Relaxed surfaces of CuIr2Rh2 (P-3m1)

Miller indices refer to the conventional cell with roughly a = 2.7 Å, c = 10.8 Å. A slab's termination, or an adsorbate's site, needn't be the most stable one. Unless it was free, the lattice is the bulk crystal's, which may come from another functional.

A (0001) slab (CuIr2Rh2), relaxed in RPBE with the first atom held:
5
Lattice="2.7274 0 0 -1.3637 2.362 0 0 0 23.1751" pbc="T T F"
Rh 1.364 0.787 11.538
Cu 0 0 7.182
Ir 0 1.575 9.33
Rh 0 1.575 13.792
Ir 1.364 0.787 15.978

A (0001) slab with H2O added as an adsorbate (Cu7H2Ir14ORh14), relaxed in RPBE with the first 21 atoms held:
38
Lattice="-1.3637 7.0861 0 -6.8186 2.362 0 0 0 23.1751" pbc="T T F"
Ir -1.364 0.787 5.947
Ir -5.455 3.149 5.947
Ir -2.727 3.149 5.947
Ir -6.819 5.511 5.947
Ir -4.091 5.511 5.947
Ir -1.364 5.511 5.947
Ir -5.455 7.873 5.947
Rh -2.727 1.575 8.133
Rh -6.819 3.937 8.133
Rh -4.091 3.937 8.133
Rh -1.364 3.937 8.133
Rh -5.455 6.299 8.133
Rh -2.727 6.299 8.133
Rh -6.819 8.661 8.133
Rh -1.364 0.787 10.387
Rh -5.455 3.149 10.387
Rh -2.727 3.149 10.387
Rh -6.819 5.511 10.387
Rh -4.091 5.511 10.387
Rh -1.364 5.511 10.387
Rh -5.455 7.873 10.387
Ir -2.727 1.579 12.608
Ir -6.822 3.94 12.609
Ir -4.087 3.934 12.58
Ir -1.363 3.937 12.621
Ir -5.46 6.297 12.582
Ir -2.728 6.307 12.58
Ir -6.82 8.662 12.563
Cu -4.134 2.372 14.724
Cu -5.426 4.726 14.728
Cu -2.755 4.758 14.732
Cu -6.785 7.127 14.73
Cu -4.102 7.062 14.727
Cu -8.172 9.416 14.724
Cu -1.362 2.37 14.793
O -1.399 2.277 17.148
H -0.801 1.519 17.287
H -2.291 1.903 17.277

A (0001) slab with H2O added as an adsorbate (Cu7H2Ir14ORh14), relaxed in RPBE with the first 21 atoms held:
38
Lattice="-1.3637 7.0861 0 -6.8186 2.362 0 0 0 23.1751" pbc="T T F"
Cu 0 0 5.932
Cu -4.091 2.362 5.932
Cu -1.364 2.362 5.932
Cu -5.455 4.724 5.932
Cu -2.727 4.724 5.932
Cu -6.819 7.086 5.932
Cu -4.091 7.086 5.932
Ir -2.727 1.575 8.08
Ir -6.819 3.937 8.08
Ir -4.091 3.937 8.08
Ir -1.364 3.937 8.08
Ir -5.455 6.299 8.08
Ir -2.727 6.299 8.08
Ir -6.819 8.661 8.08
Rh -1.364 0.787 10.288
Rh -5.455 3.149 10.288
Rh -2.727 3.149 10.288
Rh -6.819 5.511 10.288
Rh -4.091 5.511 10.288
Rh -1.364 5.511 10.288
Rh -5.455 7.873 10.288
Rh -2.725 1.574 12.537
Rh -1.363 3.936 12.527
Rh -5.457 6.3 12.536
Rh -2.73 6.297 12.537
Rh -6.808 3.932 12.559
Rh -4.101 3.93 12.557
Rh -6.82 8.672 12.557
Ir -1.375 0.785 14.72
Ir -2.717 3.149 14.719
Ir -6.825 5.523 14.718
Ir -4.091 5.522 14.719
Ir -1.373 5.503 14.72
Ir -5.448 7.868 14.72
Ir -5.46 3.156 14.775
H -5.756 2.158 17.442
H -4.444 2.956 17.447
O -5.41 3.067 17.375

A (0001) slab with NH3 added as an adsorbate (Cu7H3Ir14NRh14), relaxed in RPBE with the first 21 atoms held:
39
Lattice="-1.3637 7.0861 0 -6.8186 2.362 0 0 0 23.1751" pbc="T T F"
Cu 0 0 5.932
Cu -4.091 2.362 5.932
Cu -1.364 2.362 5.932
Cu -5.455 4.724 5.932
Cu -2.727 4.724 5.932
Cu -6.819 7.086 5.932
Cu -4.091 7.086 5.932
Ir -2.727 1.575 8.08
Ir -6.819 3.937 8.08
Ir -4.091 3.937 8.08
Ir -1.364 3.937 8.08
Ir -5.455 6.299 8.08
Ir -2.727 6.299 8.08
Ir -6.819 8.661 8.08
Rh -1.364 0.787 10.288
Rh -5.455 3.149 10.288
Rh -2.727 3.149 10.288
Rh -6.819 5.511 10.288
Rh -4.091 5.511 10.288
Rh -1.364 5.511 10.288
Rh -5.455 7.873 10.288
Rh -2.725 1.575 12.533
Rh -1.364 3.937 12.524
Rh -5.456 6.3 12.533
Rh -2.728 6.296 12.533
Rh -6.803 3.932 12.566
Rh -4.103 3.925 12.566
Rh -6.822 8.677 12.566
Ir -1.378 0.782 14.712
Ir -2.711 3.147 14.713
Ir -6.825 5.527 14.713
Ir -4.088 5.527 14.712
Ir -1.374 5.498 14.713
Ir -5.443 7.863 14.712
Ir -5.455 3.149 14.848
N -5.455 3.149 17.035
H -5.579 2.192 17.374
H -4.564 3.52 17.374
H -6.222 3.735 17.374

A (0001) slab with NH3 added as an adsorbate (Cu7H3Ir14NRh14), relaxed in RPBE with the first 21 atoms held:
39
Lattice="-1.3637 7.0861 0 -6.8186 2.362 0 0 0 23.1751" pbc="T T F"
Ir -1.364 0.787 5.947
Ir -5.455 3.149 5.947
Ir -2.727 3.149 5.947
Ir -6.819 5.511 5.947
Ir -4.091 5.511 5.947
Ir -1.364 5.511 5.947
Ir -5.455 7.873 5.947
Rh -2.727 1.575 8.133
Rh -6.819 3.937 8.133
Rh -4.091 3.937 8.133
Rh -1.364 3.937 8.133
Rh -5.455 6.299 8.133
Rh -2.727 6.299 8.133
Rh -6.819 8.661 8.133
Rh -1.364 0.787 10.387
Rh -5.455 3.149 10.387
Rh -2.727 3.149 10.387
Rh -6.819 5.511 10.387
Rh -4.091 5.511 10.387
Rh -1.364 5.511 10.387
Rh -5.455 7.873 10.387
Ir -2.733 1.577 12.627
Ir -6.812 3.931 12.575
Ir -4.09 3.931 12.627
Ir -1.372 3.933 12.575
Ir -5.454 6.308 12.575
Ir -2.728 6.299 12.554
Ir -6.814 8.665 12.627
Cu -1.313 2.369 14.726
Cu -5.487 4.765 14.726
Cu -2.681 4.771 14.722
Cu -6.838 7.038 14.726
Cu -4.074 7.023 14.722
Cu -1.427 7.103 14.722
Cu -4.092 2.362 14.845
N -4.09 2.359 16.954
H -3.989 1.407 17.313
H -4.962 2.748 17.321
H -3.314 2.919 17.317
